Relaxed structures from a DFT study of cleavage through a sheet of interstitial B in the (111) plane of Cu (Fm-3m); 4.52 B per nm² or 1 per 4 primitive cells of the plane, neutral cell, cut between atomic planes 2.06 Å apart

They can include metastable forms, forms that only their symmetry keeps from distorting, and reference structures, such as a clean host or a free molecule. Many lattices were held, and may come from another functional. Learned potentials proposed many of the starting structures, and made any amorphous part.

A slab (1 B and 28 Cu atoms), relaxed in r2SCAN with the first 4 atoms held:
29
Lattice="5.0534 0 0 2.5267 4.3764 0 0 0 24.9" pbc="T T F"
Cu 1.263 0.729 12.439
Cu 3.789 0.729 12.439
Cu 2.526 2.918 12.439
Cu 5.053 2.918 12.439
Cu 1.256 0.726 6.302
Cu 3.783 0.725 6.3
Cu 2.519 2.915 6.301
Cu 5.047 2.915 6.3
Cu 2.52 1.457 8.34
Cu 5.047 1.457 8.34
Cu 3.783 3.645 8.34
Cu 6.311 3.646 8.339
Cu 2.523 0 10.389
Cu 5.05 0 10.389
Cu 3.786 2.187 10.39
Cu 6.313 2.189 10.387
Cu 2.52 1.466 14.523
Cu 5.063 1.469 14.511
Cu 3.797 3.623 14.485
Cu 6.316 3.647 14.474
Cu 2.563 4.362 16.481
Cu 5.018 4.365 16.526
Cu 6.314 2.201 16.637
Cu 3.789 2.128 16.66
B 6.354 3.927 17.965
Cu 1.186 0.509 18.654
Cu 5.006 2.721 18.843
Cu 2.538 2.663 18.862
Cu 3.76 0.69 19.506

A periodic cell of the crystal with a sheet of the guest (1 B and 28 Cu atoms), relaxed in r2SCAN with its height free:
29
Lattice="5.0534 0 0 2.5267 4.3764 0 -2.5267 -1.4588 14.8218" pbc="T T T"
Cu 2.53 2.899 1.015
Cu 1.312 0.687 1.243
Cu 3.762 0.692 1.23
Cu 5.059 2.95 1.243
Cu 5.062 1.443 3.302
Cu 2.537 1.455 3.27
Cu 3.788 3.625 3.275
Cu 6.336 3.627 3.27
Cu 0.009 -0.016 5.344
Cu 2.536 -0.015 5.336
Cu 1.273 2.173 5.341
Cu 3.798 2.173 5.344
Cu 1.273 0.715 7.4
Cu 3.8 0.714 7.402
Cu 2.537 2.903 7.401
Cu 5.064 2.902 7.4
Cu -1.252 -0.745 9.459
Cu 1.274 -0.744 9.456
Cu 0.011 1.444 9.464
Cu 2.537 1.446 9.459
Cu 0.013 -0.026 11.528
Cu 2.538 -0.014 11.498
Cu 1.285 2.18 11.534
Cu 3.792 2.182 11.528
Cu 1.233 0.735 13.567
Cu 3.842 0.739 13.553
Cu 5.061 2.857 13.567
Cu 2.534 2.901 13.785
B 2.547 -0.009 14.811
